Relaxed structures: Sn(100) on LiYF4(112) (scheelite structure)

The metal film is strained to fit the substrate, and the learned potential PET-MAD placed it. DFT then relaxed the substrate's upper half and the film's two nearest planes, with the rest of the film rigid.

The interface (48 F, 12 Li, 40 Sn and 12 Y atoms), relaxed in r2SCAN+rVV10:
112
Lattice="0 6.4623 0 -14.5226 0 0 0 0 30.6452" pbc="T T F"
F -8.459 0.809 5.5
F -1.198 0.809 5.5
F -10.982 5.167 5.834
F -3.721 5.167 5.834
F -12.896 1.029 5.938
F -5.635 1.029 5.938
F -14.367 4.51 6.214
F -7.106 4.51 6.214
Li -12.624 5.692 6.499
Li -5.363 5.692 6.499
Y -14.495 2.245 6.705
Y -7.234 2.245 6.705
Li -10.995 2.269 6.659
Li -3.734 2.269 6.659
F -9.295 3.228 6.669
F -2.033 3.228 6.669
Y -9.093 5.529 6.69
Y -1.832 5.529 6.69
F -12.498 2.961 7.533
F -5.236 2.961 7.533
F -10.359 0.779 7.56
F -3.098 0.779 7.56
F -7.612 0.409 7.892
F -0.351 0.409 7.892
F -12.287 5.452 8.483
F -5.026 5.452 8.483
F -7.491 3.07 8.804
F -0.229 3.07 8.804
F -9.491 5.169 8.842
F -2.23 5.169 8.842
F -10.683 2.619 9.544
F -3.422 2.619 9.544
Y -10.892 0.343 9.683
Li -7.261 0.343 9.683
Y -3.631 0.343 9.683
Li 0 0.343 9.683
Y -12.707 3.574 9.684
Li -9.077 3.574 9.684
Y -5.446 3.574 9.684
Li -1.815 3.574 9.684
F -12.916 1.307 9.796
F -5.655 1.305 9.793
F -14.113 5.203 10.515
F -6.856 5.2 10.515
F -8.861 0.821 10.578
F -1.598 0.823 10.579
F -11.318 4.933 10.881
F -4.057 4.931 10.878
F -8.724 3.45 11.475
F -1.454 3.45 11.476
F -11.129 0.975 11.844
F -3.865 0.979 11.843
F -13.222 3.136 11.808
F -5.968 3.125 11.803
F -14.319 0.665 12.695
F -7.066 0.659 12.697
Li -12.64 1.632 12.723
Y -9.127 1.624 12.698
Li -5.383 1.62 12.724
Y -1.863 1.627 12.704
Y -14.514 4.836 12.657
Y -7.252 4.827 12.656
Li -10.959 4.697 12.806
Li -3.702 4.697 12.808
F -9.271 5.79 13.031
F -2.011 5.789 13.013
F -10.692 2.923 13.462
F -3.433 2.919 13.466
F -12.602 5.199 13.529
F -5.344 5.206 13.498
F -7.861 3.079 13.836
F -0.602 3.102 13.842
Sn -1.832 0.513 16.272
Sn -9.206 0.482 16.352
Sn -13.543 1.825 16.387
Sn -12.021 5.685 16.419
Sn -6.252 1.812 16.469
Sn -10.684 3.064 16.492
Sn -3.363 3.102 16.486
Sn -4.782 5.666 16.545
Sn -7.723 4.366 16.677
Sn -0.433 4.406 16.696
Sn -0.735 0.974 19.089
Sn -10.423 6.409 19.137
Sn -7.518 1.236 19.201
Sn -12.347 2.282 19.215
Sn -4.647 2.5 19.25
Sn -9.411 3.605 19.303
Sn -1.805 3.759 19.336
Sn -13.319 5.099 19.275
Sn -3.627 6.177 19.277
Sn -6.482 4.912 19.362
Sn -9.577 0.317 22.205
Sn -1.59 0.641 22.205
Sn -6.673 1.61 22.205
Sn -13.208 1.933 22.205
Sn -3.768 2.902 22.205
Sn -10.303 3.225 22.205
Sn -0.864 4.195 22.205
Sn -7.399 4.518 22.205
Sn -12.482 5.487 22.205
Sn -4.494 5.81 22.205
Sn -0.864 0.964 25.139
Sn -7.399 1.287 25.139
Sn -12.482 2.256 25.139
Sn -4.494 2.579 25.139
Sn -9.577 3.549 25.139
Sn -1.59 3.872 25.139
Sn -6.673 4.841 25.139
Sn -13.208 5.164 25.139
Sn -3.768 6.133 25.139
Sn -10.303 6.457 25.139

The strained film alone (40 Sn atoms), relaxed in r2SCAN+rVV10:
40
Lattice="0 6.4623 0 -14.5226 0 0 0 0 30.6452" pbc="T T F"
Sn -9.147 0.509 16.437
Sn -1.899 0.484 16.404
Sn -13.576 1.774 16.407
Sn -6.24 1.807 16.476
Sn -4.824 5.645 16.517
Sn -12.002 5.696 16.518
Sn -10.69 3.047 16.566
Sn -3.337 3.102 16.574
Sn -7.756 4.339 16.596
Sn -0.388 4.41 16.617
Sn -0.723 0.99 19.177
Sn -7.538 1.223 19.191
Sn -12.345 2.292 19.215
Sn -3.616 6.181 19.236
Sn -10.44 6.405 19.208
Sn -4.662 2.502 19.274
Sn -9.38 3.615 19.294
Sn -1.775 3.776 19.297
Sn -6.486 4.914 19.31
Sn -13.357 5.086 19.277
Sn -9.577 0.317 22.205
Sn -1.59 0.641 22.205
Sn -6.673 1.61 22.205
Sn -13.208 1.933 22.205
Sn -3.768 2.902 22.205
Sn -10.303 3.225 22.205
Sn -0.864 4.195 22.205
Sn -7.399 4.518 22.205
Sn -12.482 5.487 22.205
Sn -4.494 5.81 22.205
Sn -0.864 0.964 25.139
Sn -7.399 1.287 25.139
Sn -12.482 2.256 25.139
Sn -4.494 2.579 25.139
Sn -9.577 3.549 25.139
Sn -1.59 3.872 25.139
Sn -6.673 4.841 25.139
Sn -13.208 5.164 25.139
Sn -3.768 6.133 25.139
Sn -10.303 6.457 25.139

The substrate's slab alone (48 F, 12 Li and 12 Y atoms), relaxed in r2SCAN+rVV10:
72
Lattice="0 6.4623 0 -14.5226 0 0 0 0 30.6452" pbc="T T F"
F -8.459 0.809 5.5
F -1.198 0.809 5.5
F -10.982 5.167 5.834
F -3.721 5.167 5.834
F -12.896 1.029 5.938
F -5.635 1.029 5.938
F -14.367 4.51 6.214
F -7.106 4.51 6.214
Li -12.624 5.692 6.499
Li -5.363 5.692 6.499
Y -14.495 2.245 6.705
Y -7.234 2.245 6.705
Li -10.995 2.269 6.659
Li -3.734 2.269 6.659
F -9.295 3.228 6.669
F -2.033 3.228 6.669
Y -9.093 5.529 6.69
Y -1.832 5.529 6.69
F -12.498 2.961 7.533
F -5.236 2.961 7.533
F -10.359 0.779 7.56
F -3.098 0.779 7.56
F -7.612 0.409 7.892
F -0.351 0.409 7.892
F -12.287 5.452 8.483
F -5.026 5.452 8.483
F -7.491 3.07 8.804
F -0.229 3.07 8.804
F -9.491 5.169 8.842
F -2.23 5.169 8.842
F -10.683 2.619 9.544
F -3.422 2.619 9.544
Y -10.892 0.343 9.683
Li -7.261 0.343 9.683
Y -3.631 0.343 9.683
Li 0 0.343 9.683
Y -12.707 3.574 9.683
Li -9.077 3.574 9.683
Y -5.446 3.574 9.683
Li -1.815 3.574 9.683
F -12.916 1.298 9.822
F -5.655 1.298 9.822
F -14.112 5.208 10.524
F -6.85 5.208 10.524
F -8.849 0.845 10.564
F -1.588 0.845 10.564
F -11.314 4.926 10.885
F -4.053 4.926 10.885
F -8.731 3.505 11.475
F -1.47 3.505 11.475
F -11.105 0.954 11.833
F -3.844 0.954 11.833
F -13.244 3.136 11.805
F -5.983 3.136 11.805
F -14.309 0.686 12.698
F -7.048 0.686 12.698
Li -12.607 1.647 12.708
Li -5.346 1.647 12.708
Y -9.108 1.669 12.662
Y -1.847 1.669 12.662
Y -14.512 4.847 12.675
Y -7.251 4.847 12.675
Li -10.983 4.684 12.865
Li -3.722 4.684 12.865
F -9.238 5.865 13.152
F -1.977 5.865 13.152
F -10.711 2.882 13.43
F -3.449 2.882 13.43
F -12.625 5.206 13.534
F -5.363 5.206 13.534
F -7.884 3.106 13.866
F -0.623 3.106 13.866

The strained film alone (40 Sn atoms), relaxed in r2SCAN+rVV10:
40
Lattice="0 6.4623 0 -14.5226 0 0 0 0 30.6452" pbc="T T F"
Sn -2.097 0.51 15.989
Sn -9.152 0.638 16.003
Sn -13.715 1.803 15.989
Sn -6.248 1.931 16.003
Sn -10.81 3.095 15.989
Sn -3.343 3.223 16.003
Sn -7.906 4.388 15.989
Sn -0.439 4.516 16.003
Sn -5.001 5.68 15.989
Sn -12.057 5.808 16.003
Sn -10.501 0.033 18.719
Sn -0.775 1.114 18.71
Sn -7.597 1.325 18.719
Sn -12.393 2.406 18.71
Sn -4.692 2.618 18.719
Sn -9.489 3.699 18.71
Sn -1.788 3.91 18.719
Sn -6.584 4.991 18.71
Sn -13.406 5.203 18.719
Sn -3.68 6.284 18.71
Sn -9.625 0.409 21.686
Sn -1.637 0.732 21.686
Sn -6.72 1.701 21.686
Sn -13.256 2.024 21.686
Sn -3.816 2.994 21.686
Sn -10.351 3.317 21.686
Sn -0.911 4.286 21.686
Sn -7.447 4.609 21.686
Sn -12.529 5.579 21.686
Sn -4.542 5.902 21.686
Sn -10.351 0.086 24.619
Sn -0.911 1.055 24.619
Sn -7.447 1.378 24.619
Sn -12.53 2.348 24.619
Sn -4.542 2.671 24.619
Sn -9.625 3.64 24.619
Sn -1.637 3.963 24.619
Sn -6.72 4.933 24.619
Sn -13.256 5.256 24.619
Sn -3.816 6.225 24.619
